Relaxed crystal structures

W7S22 (P1), relaxed in r2SCAN+rVV10:
{"group": "P1", "cell": {"a": 8.372, "b": 8.383, "c": 10.593, "alpha": 83.79, "beta": 85.72, "gamma": 119.96}, "sites": [["W", "1a", 0, 0, 0], ["W", "1a", 0.1428, 0.4291, -0.0008], ["W", "1a", 0.2855, 0.8575, -0.0001], ["W", "1a", 0.4284, 0.2861, -0.0008], ["W", "1a", 0.5711, 0.7148, -0.0003], ["W", "1a", 0.7144, 0.1433, -0.0001], ["W", "1a", 0.857, 0.5719, -0.0009], ["S", "1a", 0.3, 0.63, 0.1501], ["S", "1a", 0.4434, 0.0594, 0.1501], ["S", "1a", 0.5865, 0.4873, 0.149], ["S", "1a", 0.7294, 0.9161, 0.1496], ["S", "1a", 0.8723, 0.3447, 0.1498], ["S", "1a", 0.0147, 0.7725, 0.1501], ["S", "1a", 0.1579, 0.202, 0.1496], ["S", "1a", 0.3658, 0.7045, 0.8496], ["S", "1a", 0.5093, 0.1318, 0.8498], ["S", "1a", 0.6505, 0.5611, 0.8494], ["S", "1a", 0.7953, 0.9899, 0.8499], ["S", "1a", 0.937, 0.4179, 0.8489], ["S", "1a", 0.0804, 0.8471, 0.8489], ["S", "1a", 0.2222, 0.2744, 0.8494], ["S", "1a", 0.899, 0.6727, 0.5407], ["S", "1a", 0.8939, 0.8984, 0.4495], ["S", "1a", 0.6876, 0.9255, 0.546], ["S", "1a", 0.4539, 0.8141, 0.4569], ["S", "1a", 0.2711, 0.5458, 0.5492], ["S", "1a", 0.3098, 0.3645, 0.4541], ["S", "1a", 0.4776, 0.2916, 0.5465], ["S", "1a", 0.7482, 0.4463, 0.4529]]}

W3S11 (P21/m), relaxed in r2SCAN+rVV10:
{"group": "P2_1/m", "cell": {"a": 9.742, "b": 12.737, "c": 5.766, "beta": 107.64}, "sites": [["W", "2e", 0.3824, 0.25, 1.1136], ["W", "4f", 0.1278, 0.1448, 0.9766], ["S", "2e", 0.2104, 0.25, 0.327], ["S", "2e", 0.902, 0.25, 0.8899], ["S", "2e", 1.0039, 0.25, 0.6278], ["S", "4f", 0.3646, 0.0533, 1.1309], ["S", "4f", 0.3163, 0.1176, 0.7908], ["S", "2e", 0.6398, 0.25, 0.1701], ["S", "2e", 0.5764, 0.25, 0.4814], ["S", "4f", 0.0203, 0.0164, 0.1896]]}

WS3 (Amm2), relaxed in r2SCAN+rVV10:
{"group": "Amm2", "cell": {"a": 3.709, "b": 11.366, "c": 5.421}, "sites": [["W", "2a", 0, 0, 0], ["S", "2b", 0.5, 0, 0.2516], ["S", "4d", 0, 0.1498, 0.7671]]}

WS4 (C2/c), relaxed in r2SCAN+rVV10:
{"group": "C2/c", "cell": {"a": 11.051, "b": 6.785, "c": 12.885, "beta": 103.65}, "sites": [["W", "8f", 0.0062, 0.091, 0.0984], ["S", "8f", 0.166, -0.0652, 0.0431], ["S", "8f", 0.0549, 0.3955, 0.1075], ["S", "8f", 0.1444, 0.0444, 0.2864], ["S", "8f", 0.0806, 0.764, 0.3139]]}

W7Se22 (P1), relaxed in r2SCAN+rVV10:
{"group": "P1", "cell": {"a": 8.73, "b": 8.743, "c": 11.109, "alpha": 84.17, "beta": 85.08, "gamma": 119.93}, "sites": [["W", "1a", 0, 0, 0], ["W", "1a", 0.1429, 0.4296, -0.0012], ["W", "1a", 0.2854, 0.8577, -0.0003], ["W", "1a", 0.4288, 0.2867, -0.0015], ["W", "1a", 0.571, 0.7149, -0.0007], ["W", "1a", 0.7144, 0.1432, -0.0004], ["W", "1a", 0.8572, 0.5725, -0.0013], ["Se", "1a", 0.2973, 0.6297, 0.1522], ["Se", "1a", 0.4407, 0.0594, 0.152], ["Se", "1a", 0.5843, 0.4872, 0.1509], ["Se", "1a", 0.7262, 0.9153, 0.152], ["Se", "1a", 0.8695, 0.3443, 0.1515], ["Se", "1a", 0.0121, 0.7722, 0.1523], ["Se", "1a", 0.1557, 0.2022, 0.1513], ["Se", "1a", 0.3682, 0.7052, 0.8469], ["Se", "1a", 0.512, 0.1322, 0.8471], ["Se", "1a", 0.6534, 0.562, 0.8463], ["Se", "1a", 0.7984, 0.9906, 0.8475], ["Se", "1a", 0.9393, 0.4185, 0.8464], ["Se", "1a", 0.0834, 0.8481, 0.8462], ["Se", "1a", 0.2247, 0.2749, 0.8468], ["Se", "1a", 0.9278, 0.691, 0.5426], ["Se", "1a", 0.9064, 0.9245, 0.4418], ["Se", "1a", 0.6834, 0.9491, 0.5562], ["Se", "1a", 0.4291, 0.8346, 0.4609], ["Se", "1a", 0.2416, 0.5384, 0.5584], ["Se", "1a", 0.3006, 0.3591, 0.4453], ["Se", "1a", 0.4765, 0.2774, 0.5509], ["Se", "1a", 0.7712, 0.442, 0.4477]]}

W3Se10 (C2), relaxed in r2SCAN+rVV10:
{"group": "C2", "cell": {"a": 9.879, "b": 17.103, "c": 11.502, "beta": 90.97}, "sites": [["W", "2a", 0, 0, 0], ["W", "2a", 0, 0.3328, 0], ["W", "2a", 0, 0.6653, 0], ["W", "4c", 0.1663, 0.8332, 0.0008], ["W", "4c", 0.1668, 0.1664, 0.0001], ["W", "4c", 0.1669, 0.4993, 0.9998], ["Se", "4c", 0.0025, 0.1114, 0.1448], ["Se", "4c", 0.0018, 0.7766, 0.144], ["Se", "4c", 0.003, 0.4437, 0.1452], ["Se", "4c", 0.0706, 0.2921, 0.4185], ["Se", "4c", 0.0739, 0.5541, 0.4202], ["Se", "4c", 0.0858, 0.0387, 0.4315], ["Se", "4c", 0.088, 0.8038, 0.4317], ["Se", "4c", 0.1634, 0.9442, 0.8547], ["Se", "4c", 0.1641, 0.2774, 0.8542], ["Se", "4c", 0.1641, 0.6103, 0.8544], ["Se", "4c", 0.1692, 0.9443, 0.1458], ["Se", "4c", 0.1702, 0.6104, 0.1447], ["Se", "4c", 0.1707, 0.2776, 0.1441], ["Se", "4c", 0.2407, 0.3814, 0.48], ["Se", "4c", 0.2466, 0.1309, 0.5055]]}
